Relaxed point defects in NaTe12Ga3Mg6Li2 (P1)

Each is one defect in a periodic cell, named by the atoms that it adds and removes. Nearby atoms may have rearranged, and its site needn't be the most stable one. Unless it was free, the lattice is the bulk crystal's, which may come from another functional.

Na in place of one Mg atom (Ga21Li14Mg41Na8Te84, charge -1), relaxed in r2SCAN+rVV10:
168
Lattice="-3.8819 -6.7069 15.068 -11.4997 -6.5465 -14.9596 3.7706 -19.794 0.1164" pbc="T T T"
Te -7.615 -26.406 -13.025
Te -7.736 -17.675 -12.908
Te -7.773 -21.922 -12.54
Ga -9.044 -6.466 -11.948
Ga -9.084 -19.665 -11.833
Mg -8.961 -11.161 -11.787
Mg -9.025 -24.366 -11.714
Mg -8.798 -15.337 -11.749
Mg -11.498 -15.32 -9.552
Mg -7.648 -8.689 -9.614
Mg -7.681 -21.902 -9.538
Te -9.228 -6.457 -9.362
Te -9.273 -19.671 -9.228
Te -5.033 -21.603 -9.054
Te -8.903 -24.285 -8.956
Te -5.051 -17.673 -9.004
Te -8.844 -15.029 -9.037
Te -8.857 -11.082 -9.035
Te -8.89 -28.232 -8.943
Mg -11.56 -10.883 -8.558
Mg -3.939 -24.06 -8.488
Mg -7.752 -17.478 -8.527
Li -12.879 -13.339 -6.354
Li -5.204 -13.314 -6.38
Li -9.03 -6.735 -6.441
Li -5.224 -22.028 -6.308
Li -9.07 -19.925 -6.32
Li -9.017 -15.439 -6.304
Li -5.161 -8.8 -6.334
Mg -5.143 -4.506 -6.269
Li -9.061 -28.638 -6.207
Mg -5.1 -17.73 -6.161
Mg -8.915 -11.124 -6.188
Mg -8.941 -24.331 -6.098
Te -4.023 -24.301 -5.723
Te -11.593 -11.122 -5.667
Te -3.927 -11.09 -5.689
Te -7.778 -17.707 -5.635
Te -11.524 -15.429 -5.467
Te -3.854 -15.404 -5.493
Te -7.673 -8.812 -5.504
Te -7.719 -22.002 -5.412
Te -7.652 -13.385 -5.397
Te -3.816 -6.725 -5.422
Te -7.697 -26.59 -5.283
Te -11.526 -19.984 -5.346
Te -3.86 -19.982 -5.339
Ga -7.708 -21.965 -2.851
Ga -0.032 -22.011 -2.874
Mg -7.775 -17.629 -2.888
Mg -0.131 -17.621 -2.907
Ga -11.539 -15.417 -2.909
Ga -3.868 -15.378 -2.935
Ga -7.663 -13.211 -2.859
Mg -11.582 -11.02 -2.919
Mg -3.939 -10.969 -2.943
Ga -7.718 -8.797 -2.943
Ga -3.783 -6.546 -2.885
Mg -11.598 -24.234 -2.844
Na -3.991 -24.21 -2.773
Ga -11.535 -19.792 -2.809
Ga -3.893 -19.795 -2.799
Ga -7.688 -26.447 -2.742
Te -8.853 -11.03 -1.852
Te -1.194 -10.958 -1.871
Te -1.34 -2.034 -1.874
Te -8.884 -24.19 -1.769
Te -12.742 -17.583 -1.797
Te -5.043 -17.525 -1.82
Te -9.086 -15.31 -1.781
Te -1.411 -15.264 -1.802
Te -12.862 -13.337 -1.754
Te -5.196 -13.305 -1.778
Te -5.239 -8.657 -1.827
Te -1.311 -6.73 -1.814
Te -4.838 -4.359 -1.788
Te -9.182 -28.521 -1.695
Te -12.93 -21.915 -1.745
Te -9.111 -19.914 -1.712
Te -1.408 -19.926 -1.734
Te -5.399 -21.661 -1.588
Te -5.368 -26.748 -1.525
Na -6.461 -10.832 0.221
Na 1.203 -10.826 0.213
Na -2.522 -4.223 0.217
Na -6.47 -24.059 0.26
Na -10.328 -17.469 0.276
Na -2.652 -17.443 0.255
Na -10.384 -30.678 0.351
Te -7.581 -13.286 1.929
Te 0.081 -13.257 1.925
Te -3.715 -6.671 1.896
Te -7.628 -26.469 2.013
Te -11.433 -19.91 1.988
Te -3.761 -19.873 1.977
Te -11.583 -11.177 2.041
Te -3.944 -24.356 2.149
Te -7.755 -17.764 2.112
Te -0.093 -17.738 2.11
Te -3.911 -11.149 2.072
Te -0.031 -4.539 2.055
Te -11.586 -15.435 2.448
Te -7.729 -8.796 2.402
Te -0.065 -8.784 2.41
Te -7.775 -22.019 2.5
Te -0.105 -21.983 2.496
Te -3.92 -15.396 2.453
Ga -5.257 -13.142 3.144
Ga -1.393 -6.532 3.11
Ga -5.297 -26.345 3.221
Ga -9.094 -19.763 3.182
Ga -1.436 -19.729 3.187
Mg -9.019 -11.234 3.195
Mg -1.348 -11.22 3.208
Mg -4.971 -8.804 3.224
Mg -1.11 -2.19 3.187
Mg -8.88 -28.626 3.314
Mg -9.055 -24.451 3.309
Mg -1.381 -24.424 3.285
Mg -5.012 -22.016 3.297
Mg -5.195 -17.835 3.254
Mg -8.825 -15.421 3.27
Mg -1.158 -15.398 3.258
Mg -7.669 -8.804 5.4
Mg -7.71 -21.998 5.494
Mg -0.043 -21.977 5.489
Mg -3.856 -15.385 5.451
Te -5.437 -13.152 5.749
Te -1.577 -6.536 5.714
Te -5.475 -26.357 5.827
Te -9.291 -19.76 5.787
Te -1.62 -19.737 5.793
Te -8.879 -11.186 5.933
Te -5.016 -8.504 5.937
Te -1.265 -24.365 6.042
Te -5.055 -21.711 6.011
Te -5.08 -17.771 6.009
Te -8.876 -15.118 5.985
Te -1.204 -15.096 5.97
Te -1.229 -11.158 5.962
Mg -3.931 -10.95 6.446
Mg -3.967 -24.161 6.523
Mg -7.784 -17.561 6.49
Mg -0.102 -17.54 6.483
Li -5.289 -26.63 8.747
Li -5.231 -22.119 8.746
Li -1.419 -19.989 8.689
Li -1.377 -15.505 8.704
Li -5.256 -13.399 8.658
Li -5.206 -8.914 8.673
Mg -5.137 -17.803 8.849
Mg -1.285 -11.19 8.802
Mg -1.329 -24.401 8.882
Te -3.953 -11.182 9.335
Te -4.002 -24.397 9.413
Te -0.126 -17.772 9.37
Te -3.884 -15.492 9.529
Te -7.704 -8.93 9.518
Te -0.078 -22.091 9.567
Te -3.83 -6.853 9.574
Te -3.874 -20.054 9.658
Ga -0.1 -22.095 12.127
Ga -3.882 -15.485 12.089
Mg -3.962 -11.089 12.08
Ga -3.823 -6.681 12.113
Ga -3.876 -19.877 12.194
Te -1.283 -24.27 13.231
Te -1.421 -20 13.28
